Relaxed structures from a DFT study of Ni(iPr-amd)2 adsorbed on Al/Ni-terminated NiAl(110) precovered with 2.4 CH3 per nm²

They can include metastable forms and reference structures, such as a clean host or a free molecule. Learned potentials proposed many of the starting structures, and made any amorphous part.

A slab (Al56C4H12Ni56), relaxed in rev-vdW-DF2 with the first 56 atoms held:
128
Lattice="14.112 0 0 -4.704 11.6418 0 0 0 27.5" pbc="T T F"
Ni 0 0 6
Ni 7.056 0 6
Al 4.704 0.832 6
Al 11.76 0.832 6
Ni 2.352 1.663 6
Ni 9.408 1.663 6
Al 0 2.495 6
Al 7.056 2.495 6
Ni 4.704 3.326 6
Ni 11.76 3.326 6
Al 2.352 4.158 6
Al 9.408 4.158 6
Ni 0 4.989 6
Ni 7.056 4.989 6
Al -2.352 5.821 6
Al 4.704 5.821 6
Ni 2.352 6.652 6
Ni 9.408 6.652 6
Al 0 7.484 6
Al 7.056 7.484 6
Ni -2.352 8.316 6
Ni 4.704 8.316 6
Al 2.352 9.147 6
Al 9.408 9.147 6
Ni 0 9.979 6
Ni 7.056 9.979 6
Al -2.352 10.81 6
Al 4.704 10.81 6
Ni 3.528 0 8.037
Ni 10.584 0 8.037
Al 1.176 0.832 8.037
Al 8.232 0.832 8.037
Ni 5.88 1.663 8.037
Ni 12.936 1.663 8.037
Al 3.528 2.495 8.037
Al 10.584 2.495 8.037
Ni 1.176 3.326 8.037
Ni 8.232 3.326 8.037
Al -1.176 4.158 8.037
Al 5.88 4.158 8.037
Ni 3.528 4.989 8.037
Ni 10.584 4.989 8.037
Al 1.176 5.821 8.037
Al 8.232 5.821 8.037
Ni -1.176 6.652 8.037
Ni 5.88 6.652 8.037
Al 3.528 7.484 8.037
Al 10.584 7.484 8.037
Ni 1.176 8.316 8.037
Ni 8.232 8.316 8.037
Al -1.176 9.147 8.037
Al 5.88 9.147 8.037
Ni -3.528 9.979 8.037
Ni 3.528 9.979 8.037
Al 1.176 10.81 8.037
Al 8.232 10.81 8.037
Ni 7.065 0.008 10.028
Ni 14.088 0.001 10.014
Al 4.707 0.849 10.034
Al 11.741 0.822 10.041
Ni 9.407 1.674 10.036
Al 4.716 5.839 10.04
Al 11.723 5.818 10.027
Ni 9.384 6.643 10.024
Ni 4.719 8.332 10.035
Al 9.391 9.134 10.041
Ni 7.057 9.979 10.035
Ni 2.334 1.712 10.053
Al -0.003 2.505 10.077
Al 7.056 2.494 10.061
Ni 11.772 3.322 10.072
Ni 4.689 3.362 10.063
Al 2.343 4.172 10.146
Al 9.401 4.155 10.056
Ni -0.023 4.995 10.103
Ni 7.047 5.002 10.053
Ni 2.373 6.662 10.076
Al 0.008 7.494 10.079
Al 7.044 7.481 10.091
Ni -2.34 8.344 10.107
Al 2.339 9.169 10.072
Ni -0.029 9.959 10.146
Al -2.354 10.826 10.085
Al 4.71 10.826 10.053
Ni 12.878 1.581 11.943
Ni -1.295 6.621 11.899
Ni -3.623 9.949 11.944
Ni 10.581 0.017 11.994
Ni 3.582 0.085 11.953
Ni 5.873 1.645 11.985
Ni 8.259 3.322 11.989
Ni 3.656 5.048 12.048
Ni 10.57 4.974 11.985
Ni 1.222 8.329 12.032
Ni 8.223 8.322 11.997
Ni 3.573 10.02 11.98
Al 1.184 0.771 12.107
Ni 1.098 3.284 12.115
Al 5.954 4.081 12.124
Al 1.198 5.831 12.111
Ni 5.89 6.615 12.056
Al 3.575 7.57 12.082
Al 8.23 0.844 12.196
Al 3.526 2.526 12.177
Al 10.566 2.489 12.188
Al -1.22 4.16 12.231
Al 8.245 5.817 12.198
Al 10.525 7.457 12.164
Al 5.904 9.185 12.163
Al 1.216 10.828 12.167
Al 8.211 10.798 12.213
Al -1.232 9.207 12.383
C 4.3 6.366 13.73
C 0.891 6.893 13.863
C -0.131 3.545 13.951
H 1.079 7.991 13.991
H 0.947 3.284 14.108
H 3.892 5.391 14.086
H 5.347 6.422 14.1
H -0.118 6.727 14.266
H 3.753 7.144 14.301
H -0.704 2.718 14.393
C -1.422 9.26 14.403
H -0.295 4.457 14.549
H 1.619 6.407 14.536
H -2.23 9.96 14.663
H -1.678 8.274 14.823
H -0.494 9.618 14.875
